Relaxed structures from a DFT study of interstitial H near the interface of Al2O3 on GaN(0001)

They can include metastable forms and reference structures, such as a clean host or a free molecule. Learned potentials proposed many of the starting structures, and made any amorphous part.

A periodic cell (Al52Ga75H5N75O79, charge -1), relaxed in r2SCAN:
286
Lattice="11.4785 0 0 -0.4415 11.47 0 -0.3313 -0.3754 23.6772" pbc="T T T"
N 2.518 4.008 0.044
N 7.845 5.496 0.023
N 0.782 10.091 0.027
N 8.725 2.458 0.101
N 10.937 4.786 0.09
N 6.949 8.557 0.139
N 6.526 0.175 0.218
N 0.323 1.69 0.166
N 4.739 6.265 0.16
N 1.671 7.066 0.234
N 3.893 9.365 0.168
N 10.024 7.839 0.291
N 9.137 10.898 0.273
Ga 5.144 1.484 0.657
Ga 2.146 2.199 0.671
Ga 10.464 3.013 0.744
Ga 7.341 3.74 0.663
Ga 4.3 4.465 0.725
Ga 2.534 10.629 0.721
Ga 8.284 0.736 0.844
Ga 1.21 5.24 0.763
Ga 9.562 6.002 0.777
Ga 6.547 6.752 0.758
Ga 3.469 7.575 0.798
Ga 0.327 8.36 0.816
Ga 5.655 9.83 0.808
Ga 10.951 11.342 0.779
Ga 8.666 9.093 0.875
N 2.098 2.199 2.644
N 5.173 1.444 2.65
N 10.487 2.97 2.695
N 7.383 3.733 2.663
N 4.3 4.488 2.684
N 1.214 5.261 2.71
N 9.593 6.016 2.725
N 6.524 6.792 2.715
N 3.428 7.566 2.734
N 0.338 8.336 2.749
N 5.639 9.859 2.745
N 2.529 10.628 2.682
N 10.937 11.381 2.72
N 8.273 0.696 2.77
N 8.704 9.099 2.795
Ga 3.418 0.938 3.327
Ga 0.341 1.702 3.341
Ga 5.628 3.217 3.321
Ga 2.542 3.972 3.323
Ga 4.756 6.269 3.328
Ga 3.858 9.367 3.344
Ga 6.494 0.187 3.361
Ga 8.714 2.489 3.359
Ga 10.921 4.75 3.351
Ga 7.827 5.502 3.353
Ga 1.659 7.044 3.358
Ga 10.036 7.804 3.36
Ga 6.941 8.572 3.4
Ga 0.785 10.123 3.374
Ga 9.167 10.888 3.39
N 6.506 0.182 5.311
N 3.411 0.932 5.287
N 0.334 1.695 5.3
N 8.725 2.472 5.313
N 5.632 3.227 5.282
N 2.543 3.969 5.273
N 10.909 4.745 5.295
N 7.834 5.519 5.306
N 4.759 6.281 5.274
N 1.65 7.042 5.301
N 10.031 7.806 5.303
N 6.949 8.587 5.344
N 3.857 9.371 5.287
N 0.774 10.122 5.311
N 9.175 10.88 5.337
Ga 5.17 1.452 5.936
Ga 4.302 4.505 5.917
Ga 1.206 5.231 5.899
Ga 3.442 7.571 5.881
Ga 0.312 8.337 5.917
Ga 11.381 -0.082 5.99
Ga 8.281 0.683 5.953
Ga 2.092 2.2 5.96
Ga 10.495 2.965 5.967
Ga 7.394 3.74 5.95
Ga 9.598 6.027 5.957
Ga 6.514 6.793 5.955
Ga 8.731 9.09 5.975
Ga 5.617 9.869 5.958
Ga 2.531 10.625 5.967
N 1.193 5.203 7.828
N 3.448 7.581 7.803
N 0.306 8.336 7.843
N -0.082 -0.099 7.946
N 8.291 0.674 7.901
N 5.157 1.46 7.879
N 2.085 2.196 7.92
N 10.506 2.952 7.924
N 7.401 3.745 7.901
N 4.299 4.526 7.866
N 9.597 6.03 7.91
N 6.52 6.813 7.903
N 8.753 9.088 7.926
N 5.611 9.879 7.907
N 2.519 10.616 7.921
Ga 1.658 7.032 8.31
Ga 6.504 0.212 8.519
Ga 8.731 2.459 8.541
Ga 5.616 3.243 8.502
Ga 2.547 3.986 8.521
Ga 4.735 6.322 8.512
Ga 6.967 8.617 8.522
Ga 3.837 9.334 8.547
Ga 3.405 0.926 8.573
Ga 0.336 1.67 8.626
Ga 10.909 4.754 8.556
Ga 7.833 5.537 8.566
Ga 10.076 7.795 8.598
Ga 0.772 10.057 8.616
Ga 9.185 10.878 8.584
H 1.649 6.972 9.816
N 6.491 0.274 10.449
N 5.614 3.266 10.434
N 3.383 0.931 10.526
N 8.744 2.475 10.476
N 2.588 3.998 10.485
N 10.895 4.775 10.522
N 7.799 5.552 10.533
N 4.732 6.364 10.453
N 6.977 8.679 10.457
N 3.823 9.346 10.5
N 9.206 10.891 10.532
N 0.332 1.642 10.619
N 10.098 7.771 10.562
N 0.783 9.99 10.589
Ga 5.613 9.962 11.01
Ga 5.142 1.511 11.133
Ga 7.384 3.728 11.053
Ga 4.361 4.578 11.071
Ga 1.245 5.251 11.068
Ga 6.494 6.893 11.105
Ga 8.767 9.115 11.131
Ga 8.274 0.687 11.172
Ga 2.102 2.225 11.212
Ga 10.483 2.959 11.16
Ga 2.515 10.614 11.206
Ga 9.545 6.032 11.275
Ga 3.465 7.606 11.297
Ga -0.52 11.274 11.313
Ga 0.336 8.25 11.439
N 1.746 6.97 11.797
H 8.275 0.635 12.705
O 0.968 4.807 12.828
O 5.375 10.218 12.827
O 7.293 3.333 12.864
O 4.804 4.758 12.925
O 6.639 7.428 12.877
O 4.84 1.791 12.952
O 4.164 7.615 13.028
O 8.994 9.013 12.972
O 1.827 2.344 13.055
O 10.35 2.939 13.101
O 9.06 6.113 13.138
O -0.287 10.737 13.124
O 2.531 10.816 13.081
O -0.022 7.894 13.311
Al 1.028 6.437 13.577
Al 5.599 3.239 13.748
Al 8.187 7.64 13.725
Al 5.431 8.67 13.733
Al 8.693 2.899 13.908
Al 0.443 3.538 13.868
Al 4.156 6.104 13.935
Al 4.139 11.125 13.92
Al 10.519 9.228 14.134
Al 1.121 11.09 14.334
Al 2.822 2.352 14.523
O 2.483 6.163 14.598
O 8.668 1.329 14.789
O -0.216 5.248 14.846
Al 9.468 5.725 14.904
O 6.886 8.6 14.924
O 4.357 9.558 14.937
O 4.144 3.481 14.976
O 5.584 0.544 15.071
O 9.525 7.63 15.136
O 3.126 0.691 15.174
O 6.692 2.993 15.222
O 8.97 4.049 15.17
O 0.454 0.752 15.257
O 0.683 9.585 15.251
O 9.405 10.266 15.283
Al 10.173 0.523 15.407
O 1.389 3.101 15.366
O 4.889 6.539 15.462
Al 7.066 1.209 15.649
O 7.536 5.976 15.72
Al 7.917 9.639 15.993
Al 6.418 7.273 16.187
Al 7.466 4.259 16.28
Al 2.686 6.566 16.312
Al 4.543 0.899 16.529
Al 0.03 5.242 16.616
Al 4.145 9.279 16.62
O 7.233 11.103 16.611
Al 0.65 2.042 16.675
Al 4.336 3.998 16.682
O 2.744 8.273 16.749
O 10.34 1.586 16.82
O 0.917 6.758 16.751
Al 0.974 8.783 16.814
O 9.856 5.854 16.991
Al 9.539 7.605 17.033
O 7.927 8.301 17.156
O 6.186 1.508 17.263
O 3.814 2.396 17.284
O 5.917 4.502 17.373
O 3.163 5.202 17.377
O 5.356 8.175 17.386
O 10.737 8.841 17.425
O 0.173 3.718 17.521
O 4.017 10.822 17.495
O 8.515 3.866 17.767
Al 9.499 2.474 18.047
Al 7.126 0.38 18.122
O 1.533 1.418 18.137
O 1.531 9.766 18.43
Al 9.074 5.375 18.709
O 8.498 1.186 18.776
Al 3.292 2.319 18.97
O 9.649 7.194 19.05
Al 1.559 -0.069 19.135
Al 5.05 7.701 19.061
Al 10.294 9.337 19.07
Al 5.877 4.633 19.183
O -0.619 11.049 19.239
Al 2.899 5.345 19.317
O 5.919 10.791 19.292
Al 0.325 3.501 19.368
O 2.158 3.682 19.404
O 4.625 6.021 19.37
O 1.615 6.642 19.437
O 8.706 10.132 19.377
Al 4.104 10.655 19.384
O 10.57 2.229 19.46
O 10.676 4.952 19.538
O 3.732 8.822 19.472
O 3.39 0.589 19.598
Al 1.916 8.445 19.646
Al 9.889 0.519 19.678
O 4.816 3.256 19.676
O 7.52 5.202 19.703
Al 7.135 9.658 19.847
Al -0.238 6.684 19.855
O 6.486 8.081 19.944
O 0.076 8.517 20.092
O 1.569 -0.305 21.108
O 6.722 2.066 21.337
O 0.525 3.607 21.307
O 3.026 5.169 21.286
O 3.97 10.627 21.338
O 9.341 0.645 21.408
O 3.398 2.28 21.539
Al 5.232 2.932 21.536
O 5.786 4.774 21.523
O 2.015 8.63 21.472
O 8.939 3.851 21.571
Al 7.583 5.132 21.632
O 10.782 6.341 21.593
O 7.241 9.752 21.623
Al 3.142 0.454 21.657
O 8.009 6.919 21.726
O 4.819 7.637 21.739
Al 2.232 3.653 21.815
O 10.015 9.273 21.764
Al 0.457 9.585 21.758
Al 8.335 2.133 21.893
Al 10.592 4.523 21.866
Al 6.618 8.068 21.88
Al 4.462 5.896 21.978
Al 3.647 8.996 21.985
Al 9.608 7.54 22.145
Al 8.754 10.487 22.131
H -0.032 1.296 22.822
H 6.231 -0.227 22.874
H 1.337 6.724 22.891
N 3.077 0.512 23.632
N 5.251 2.862 23.633

A periodic cell (Al52Ga75H5N75O79, charge -1), relaxed in r2SCAN:
286
Lattice="11.4785 0 0 -0.4415 11.47 0 -0.3313 -0.3754 23.6772" pbc="T T T"
N 7.862 5.499 0.03
N 0.789 10.091 0.029
N 8.742 2.459 0.102
N 2.524 4.005 0.076
N 10.953 4.786 0.115
N 6.962 8.557 0.141
N 6.539 0.179 0.221
N 0.335 1.688 0.189
N 4.746 6.267 0.159
N 1.68 7.064 0.243
N 3.903 9.369 0.182
N 10.043 7.835 0.282
N 9.155 10.889 0.277
Ga 5.156 1.488 0.671
Ga 2.156 2.196 0.708
Ga 7.354 3.739 0.67
Ga 4.31 4.471 0.749
Ga 2.541 10.631 0.741
Ga 8.302 0.735 0.846
Ga 10.475 3.011 0.769
Ga 1.222 5.243 0.799
Ga 9.578 6.007 0.799
Ga 6.554 6.752 0.766
Ga 3.478 7.576 0.811
Ga 0.339 8.361 0.831
Ga 5.668 9.833 0.819
Ga 10.964 11.338 0.801
Ga 8.683 9.085 0.882
N 5.179 1.452 2.652
N 2.111 2.204 2.673
N 10.502 2.974 2.715
N 7.393 3.727 2.661
N 4.304 4.492 2.702
N 1.226 5.261 2.734
N 9.615 6.019 2.742
N 6.53 6.788 2.716
N 3.43 7.566 2.741
N 5.647 9.863 2.748
N 2.535 10.628 2.698
N 10.952 11.376 2.74
N 8.293 0.695 2.766
N 0.347 8.338 2.76
N 8.722 9.094 2.797
Ga 5.636 3.223 3.337
Ga 7.842 5.497 3.349
Ga 4.759 6.276 3.35
Ga 6.508 0.199 3.353
Ga 3.431 0.937 3.35
Ga 0.352 1.699 3.365
Ga 8.726 2.487 3.37
Ga 2.549 3.979 3.367
Ga 10.941 4.751 3.389
Ga 1.663 7.046 3.384
Ga 10.053 7.808 3.397
Ga 6.954 8.572 3.397
Ga 3.865 9.362 3.363
Ga 0.797 10.115 3.411
Ga 9.177 10.883 3.406
N 6.52 0.21 5.285
N 3.424 0.931 5.305
N 0.348 1.69 5.319
N 8.742 2.472 5.319
N 5.638 3.236 5.291
N 2.542 3.984 5.321
N 10.941 4.746 5.336
N 7.856 5.506 5.286
N 4.753 6.294 5.288
N 1.639 7.038 5.317
N 10.049 7.811 5.341
N 6.958 8.589 5.324
N 3.863 9.357 5.299
N 0.788 10.105 5.35
N 9.181 10.876 5.348
Ga 6.533 6.787 5.927
Ga 3.413 7.565 5.928
Ga 5.635 9.893 5.927
Ga 11.39 -0.09 6.003
Ga 8.287 0.684 5.963
Ga 5.185 1.458 5.952
Ga 2.107 2.199 5.983
Ga 10.508 2.961 5.983
Ga 7.405 3.738 5.953
Ga 4.316 4.519 5.95
Ga 1.222 5.26 5.99
Ga 9.607 6.022 5.967
Ga 0.334 8.32 5.993
Ga 8.72 9.087 6.001
Ga 2.556 10.617 6.003
N 6.586 6.759 7.834
N 3.34 7.55 7.837
N 5.651 9.986 7.826
N 8.309 0.682 7.91
N 5.167 1.484 7.895
N 2.101 2.196 7.94
N 10.522 2.947 7.942
N 7.418 3.726 7.899
N 4.316 4.554 7.887
N 9.617 6.015 7.914
N 0.316 8.316 7.943
N 8.713 9.081 7.943
N 2.563 10.6 7.945
N -0.074 -0.104 7.955
N 1.207 5.245 7.958
Ga 6.515 0.236 8.535
Ga 8.741 2.452 8.543
Ga 5.623 3.266 8.507
Ga 2.585 3.985 8.542
Ga 7.849 5.517 8.543
Ga 4.784 6.413 8.524
Ga 6.848 8.595 8.55
Ga 3.429 0.912 8.585
Ga 0.352 1.663 8.629
Ga 10.905 4.744 8.578
Ga 1.648 7.051 8.56
Ga 10.031 7.798 8.585
Ga 3.958 9.283 8.575
Ga 0.811 10.077 8.615
Ga 9.181 10.862 8.577
H 5.201 8.13 9.183
N 5.628 3.248 10.438
N 6.486 0.245 10.491
N 3.39 0.937 10.547
N 8.733 2.458 10.483
N 2.586 3.97 10.508
N 7.808 5.539 10.514
N 4.762 6.273 10.464
N 10.074 7.756 10.545
N 7.032 8.685 10.503
N 3.814 9.412 10.544
N 9.22 10.901 10.528
N 0.341 1.642 10.632
N 10.87 4.746 10.556
N 1.697 7.032 10.555
N 0.79 10.028 10.586
Ga 1.222 5.223 10.995
Ga 10.468 2.932 11.137
Ga 7.384 3.728 11.05
Ga 4.363 4.533 11.087
Ga 6.496 6.883 11.065
Ga 3.498 7.595 11.086
Ga 8.791 9.123 11.103
Ga 5.628 9.914 11.058
Ga 8.271 0.669 11.17
Ga 5.15 1.511 11.159
Ga 2.116 2.219 11.206
Ga 0.344 8.24 11.243
Ga 2.518 10.633 11.229
Ga 9.526 6.026 11.261
Ga -0.516 11.28 11.296
H 8.303 0.63 12.706
O 1.093 5.035 12.833
O 4.821 1.907 12.947
O 7.312 3.383 12.882
O 4.748 4.755 12.946
O 6.573 7.368 12.851
O 3.873 7.514 12.904
O 9.086 8.972 12.94
O 5.36 10.003 12.889
O 1.831 2.464 13.059
O 10.387 3.007 13.084
O 9.03 6.14 13.134
O -0.25 10.724 13.103
O 2.554 10.872 13.125
O 0.23 7.869 13.171
Al 5.596 3.297 13.746
Al 8.136 7.68 13.651
Al 0.497 3.599 13.783
Al 5.293 8.383 13.802
Al 8.72 2.905 13.882
Al 4.023 6.071 13.919
Al 0.834 6.386 13.929
Al 4.185 10.896 13.923
Al 10.574 9.213 14.067
Al 1.127 11.163 14.314
Al 2.81 2.417 14.557
O 8.636 1.335 14.757
O -0.3 5.249 14.823
O 2.418 6.196 14.765
Al 9.333 5.741 14.905
O 6.964 8.619 14.86
O 5.506 0.473 15.03
O 4.108 3.574 15.02
O 4.249 9.424 14.971
O 5.071 6.854 15.079
O 9.65 7.622 15.114
O 0.395 0.806 15.167
O 6.641 2.98 15.236
O 8.973 4.019 15.187
O 0.711 9.651 15.246
O 9.44 10.247 15.231
O 3 0.78 15.273
Al 10.127 0.505 15.365
O 1.325 3.173 15.374
Al 7.003 1.178 15.595
O 7.525 5.941 15.666
Al 7.955 9.64 15.948
Al 6.495 7.318 16.125
Al 7.458 4.222 16.293
Al 4.47 0.85 16.51
Al 2.415 6.489 16.511
Al 0.605 1.969 16.637
Al -0.166 5.049 16.622
O 7.237 11.093 16.56
Al 4.343 3.961 16.738
Al 4.063 9.16 16.656
O 2.575 8.218 16.849
O 10.307 1.425 16.852
O 0.749 6.463 16.931
Al 0.977 9.125 16.896
O 9.729 5.824 16.973
Al 9.621 7.61 17.014
O 7.97 8.274 17.091
O 6.131 1.444 17.216
O 3.806 2.377 17.316
O 5.919 4.525 17.38
O 3.234 5.22 17.422
O 5.323 8.063 17.352
O 10.774 8.895 17.442
O -0.046 3.543 17.516
O 3.963 10.753 17.463
O 8.495 3.819 17.779
Al 9.556 2.461 18.031
Al 7.134 0.371 18.079
O 1.476 1.39 18.12
O 1.556 9.866 18.483
Al 9.06 5.362 18.697
O 8.48 1.191 18.764
Al 3.317 2.335 19.007
O 9.696 7.23 19.015
Al 5.065 7.682 19.064
Al 10.257 9.291 19.123
Al 1.516 -0.014 19.211
Al 5.894 4.646 19.205
O 2.128 3.682 19.347
O 8.668 10.122 19.344
O 5.894 10.797 19.253
O -0.642 11.011 19.319
Al 0.303 3.462 19.386
Al 2.923 5.325 19.371
O 4.645 6.016 19.427
O 3.74 8.814 19.427
Al 4.078 10.655 19.356
O 10.552 2.193 19.513
O 10.703 4.958 19.46
O 1.674 6.646 19.47
O 3.385 0.608 19.601
Al 9.85 0.497 19.676
O 4.814 3.28 19.685
O 7.536 5.215 19.707
Al 1.938 8.45 19.653
Al -0.195 6.666 19.815
O 6.494 8.095 19.935
Al 7.102 9.69 19.861
O 0.113 8.504 20.081
O 1.571 -0.273 21.139
O 6.731 2.088 21.34
O 0.533 3.619 21.31
O 3.042 5.135 21.301
O 3.971 10.627 21.322
O 9.314 0.627 21.409
O 3.395 2.289 21.537
O 5.806 4.78 21.53
O 2.035 8.658 21.471
Al 5.242 2.946 21.566
O 8.96 3.858 21.575
O 10.786 6.321 21.558
O 7.233 9.762 21.631
Al 3.157 0.46 21.678
Al 7.603 5.135 21.653
O 8.02 6.925 21.72
O 4.825 7.647 21.738
O 10.017 9.264 21.728
Al 0.469 9.596 21.763
Al 8.347 2.134 21.894
Al 2.229 3.645 21.869
Al 10.605 4.52 21.911
Al 6.628 8.071 21.886
Al 4.474 5.9 21.978
Al 3.661 9.008 22.009
Al 9.627 7.527 22.137
Al 8.757 10.478 22.14
H -0.014 1.291 22.845
H 6.242 -0.222 22.878
H 1.34 6.715 22.9
N 3.089 0.516 23.645
N 5.257 2.869 23.637

A periodic cell (Al52Ga75H5N75O79, charge -1), relaxed in r2SCAN:
286
Lattice="11.4785 0 0 -0.4415 11.47 0 -0.3313 -0.3754 23.6772" pbc="T T T"
N 7.866 5.503 0.026
N 0.796 10.094 0.028
N 8.745 2.46 0.1
N 2.529 4.01 0.074
N 10.956 4.79 0.114
N 6.97 8.56 0.142
N 6.546 0.179 0.221
N 0.341 1.69 0.18
N 4.753 6.271 0.157
N 1.688 7.069 0.238
N 3.911 9.374 0.183
N 10.049 7.839 0.283
N 9.16 10.892 0.281
Ga 5.164 1.487 0.668
Ga 2.161 2.198 0.699
Ga 7.362 3.743 0.669
Ga 4.317 4.474 0.745
Ga 2.547 10.635 0.741
Ga 8.306 0.737 0.85
Ga 10.48 3.011 0.762
Ga 1.226 5.25 0.794
Ga 9.579 6.011 0.799
Ga 6.561 6.756 0.766
Ga 3.486 7.58 0.81
Ga 0.346 8.363 0.829
Ga 5.678 9.834 0.822
Ga 10.971 11.342 0.801
Ga 8.689 9.086 0.889
N 5.19 1.443 2.65
N 2.117 2.207 2.661
N 10.509 2.972 2.707
N 7.406 3.736 2.659
N 4.315 4.494 2.697
N 1.229 5.27 2.728
N 9.613 6.025 2.742
N 6.538 6.794 2.718
N 3.443 7.573 2.739
N 2.542 10.633 2.699
N 10.961 11.379 2.739
N 8.295 0.696 2.772
N 0.358 8.339 2.757
N 8.73 9.095 2.807
N 5.661 9.861 2.752
Ga 3.436 0.946 3.346
Ga 5.65 3.217 3.32
Ga 4.769 6.28 3.347
Ga 6.515 0.19 3.367
Ga 0.363 1.704 3.365
Ga 8.734 2.49 3.369
Ga 2.553 3.982 3.35
Ga 10.939 4.752 3.373
Ga 7.842 5.506 3.363
Ga 1.678 7.051 3.385
Ga 10.069 7.808 3.399
Ga 6.963 8.571 3.412
Ga 3.877 9.371 3.359
Ga 0.803 10.115 3.41
Ga 9.187 10.888 3.404
N 6.529 0.185 5.311
N 3.428 0.951 5.3
N 0.361 1.697 5.319
N 8.747 2.47 5.318
N 5.661 3.217 5.265
N 2.545 3.991 5.293
N 10.925 4.746 5.309
N 7.845 5.522 5.309
N 4.764 6.296 5.285
N 1.672 7.045 5.318
N 10.078 7.809 5.344
N 6.975 8.586 5.349
N 3.878 9.382 5.295
N 0.794 10.103 5.349
N 9.197 10.882 5.347
Ga 5.195 1.452 5.948
Ga 4.33 4.497 5.899
Ga 3.443 7.587 5.926
Ga -0.073 -0.082 6.002
Ga 8.298 0.683 5.963
Ga 2.116 2.226 5.998
Ga 10.515 2.964 5.98
Ga 7.413 3.739 5.951
Ga 1.21 5.259 5.957
Ga 9.61 6.025 5.969
Ga 6.519 6.793 5.972
Ga 0.367 8.31 6.017
Ga 8.757 9.089 5.984
Ga 5.643 9.873 5.96
Ga 2.554 10.641 5.979
N 4.375 4.471 7.805
N 3.458 7.66 7.834
N 8.306 0.667 7.912
N 5.19 1.442 7.893
N 10.515 2.936 7.937
N 7.434 3.735 7.898
N 1.125 5.235 7.876
N 9.586 6.027 7.916
N 6.51 6.808 7.909
N 8.78 9.086 7.93
N 5.656 9.892 7.904
N 2.54 10.66 7.924
N -0.054 -0.094 7.955
N 2.115 2.253 7.953
N 0.391 8.283 7.966
Ga 8.745 2.448 8.541
Ga 5.652 3.229 8.49
Ga 4.676 6.282 8.518
Ga 6.981 8.602 8.514
Ga 3.877 9.392 8.526
Ga 6.526 0.203 8.552
Ga 3.422 0.966 8.585
Ga 0.378 1.684 8.627
Ga 2.598 4.108 8.574
Ga 10.884 4.744 8.559
Ga 7.823 5.537 8.555
Ga 1.778 6.962 8.609
Ga 10.098 7.782 8.588
Ga 0.81 10.065 8.615
Ga 9.21 10.879 8.576
H 2.98 5.782 9.205
N 5.636 3.265 10.425
N 6.499 0.255 10.501
N 3.409 0.923 10.546
N 8.744 2.459 10.482
N 10.892 4.749 10.546
N 7.834 5.535 10.523
N 4.836 6.34 10.456
N 10.072 7.763 10.549
N 7.004 8.676 10.45
N 3.862 9.377 10.477
N 9.225 10.895 10.525
N 0.35 1.641 10.633
N 2.599 3.931 10.568
N 1.672 7.066 10.643
N 0.806 10.036 10.586
Ga 7.394 3.728 11.046
Ga 1.25 5.223 11.011
Ga 5.64 9.925 11.049
Ga 10.483 2.939 11.131
Ga 4.373 4.573 11.066
Ga 6.544 6.879 11.082
Ga 3.495 7.581 11.088
Ga 8.781 9.12 11.088
Ga 8.288 0.676 11.174
Ga 5.155 1.53 11.157
Ga 2.128 2.197 11.231
Ga 2.55 10.613 11.204
Ga 9.553 6.022 11.264
Ga 0.333 8.262 11.275
Ga -0.505 11.286 11.29
H 8.327 0.627 12.709
O 1.082 5.024 12.848
O 4.828 1.919 12.942
O 7.317 3.386 12.879
O 4.764 4.778 12.931
O 6.608 7.398 12.851
O 3.897 7.526 12.9
O 9.084 8.989 12.928
O 5.36 10.004 12.874
O 1.818 2.431 13.084
O 10.387 3.007 13.082
O 9.044 6.144 13.136
O -0.242 10.732 13.099
O 2.57 10.859 13.103
O 0.21 7.88 13.206
Al 5.599 3.312 13.737
Al 8.164 7.692 13.666
Al 0.496 3.588 13.79
Al 5.311 8.388 13.801
Al 8.725 2.909 13.878
Al 4.028 6.081 13.916
Al 0.828 6.386 13.932
Al 4.191 10.898 13.917
Al 10.579 9.23 14.066
Al 1.137 11.177 14.303
Al 2.81 2.425 14.569
O 8.639 1.342 14.758
O -0.305 5.254 14.835
O 2.421 6.209 14.76
Al 9.334 5.741 14.909
O 6.969 8.631 14.867
O 5.515 0.475 15.024
O 4.106 3.595 15.008
O 4.261 9.428 14.966
O 5.082 6.859 15.072
O 9.63 7.629 15.114
O 0.397 0.816 15.165
O 6.635 2.988 15.234
O 8.972 4.019 15.188
O 0.719 9.675 15.248
O 9.443 10.253 15.229
O 3.009 0.777 15.26
Al 10.13 0.511 15.366
O 1.327 3.181 15.389
Al 7.006 1.186 15.593
O 7.528 5.944 15.67
Al 7.959 9.648 15.954
Al 6.5 7.324 16.126
Al 7.459 4.224 16.294
Al 4.478 0.849 16.504
Al 2.415 6.493 16.509
Al 0.604 1.971 16.64
Al -0.167 5.049 16.627
O 7.246 11.103 16.562
Al 4.348 3.969 16.73
Al 4.066 9.162 16.651
O 2.574 8.224 16.844
O 10.31 1.418 16.859
O 0.755 6.455 16.942
Al 0.983 9.142 16.895
O 9.73 5.83 16.977
Al 9.62 7.615 17.017
O 7.971 8.283 17.1
O 6.133 1.447 17.214
O 3.808 2.381 17.299
O 5.923 4.528 17.38
O 3.241 5.227 17.419
O 5.324 8.065 17.35
O 10.78 8.897 17.439
O -0.059 3.54 17.521
O 3.966 10.755 17.458
O 8.498 3.821 17.78
Al 9.565 2.467 18.033
Al 7.141 0.38 18.081
O 1.486 1.395 18.119
O 1.561 9.873 18.484
Al 9.061 5.366 18.698
O 8.484 1.2 18.769
Al 3.312 2.337 18.99
O 9.7 7.237 19.015
Al 5.069 7.686 19.063
Al 10.262 9.296 19.121
Al 1.522 -0.009 19.213
Al 5.895 4.648 19.205
O 5.899 10.802 19.25
O 2.128 3.687 19.339
O 8.673 10.128 19.343
O -0.637 11.015 19.316
Al 0.304 3.468 19.391
Al 2.926 5.329 19.369
O 4.648 6.021 19.428
O 3.744 8.818 19.424
Al 4.083 10.66 19.352
O 10.559 2.195 19.519
O 10.704 4.963 19.462
O 1.679 6.651 19.473
O 3.391 0.614 19.597
Al 9.854 0.499 19.676
O 4.811 3.281 19.678
O 7.537 5.22 19.707
Al 1.943 8.455 19.653
Al -0.19 6.672 19.815
O 6.498 8.1 19.934
Al 7.107 9.694 19.86
O 0.119 8.51 20.081
O 1.577 -0.268 21.138
O 6.733 2.091 21.335
O 0.538 3.626 21.31
O 3.046 5.138 21.298
O 3.976 10.631 21.318
O 9.318 0.628 21.41
O 3.4 2.293 21.539
O 5.809 4.78 21.525
O 2.041 8.664 21.471
Al 5.244 2.947 21.561
O 8.963 3.861 21.573
O 10.79 6.326 21.558
O 7.239 9.765 21.629
Al 3.164 0.465 21.676
Al 7.606 5.138 21.652
O 8.024 6.928 21.719
O 4.83 7.651 21.738
O 10.022 9.269 21.729
Al 0.474 9.6 21.763
Al 8.349 2.136 21.892
Al 2.235 3.65 21.869
Al 10.608 4.525 21.91
Al 6.634 8.075 21.886
Al 4.479 5.904 21.974
Al 3.667 9.014 22.009
Al 9.631 7.532 22.138
Al 8.761 10.481 22.144
H -0.011 1.288 22.836
H 6.253 -0.224 22.878
H 1.351 6.722 22.896
N 3.096 0.517 23.642
N 5.264 2.87 23.637
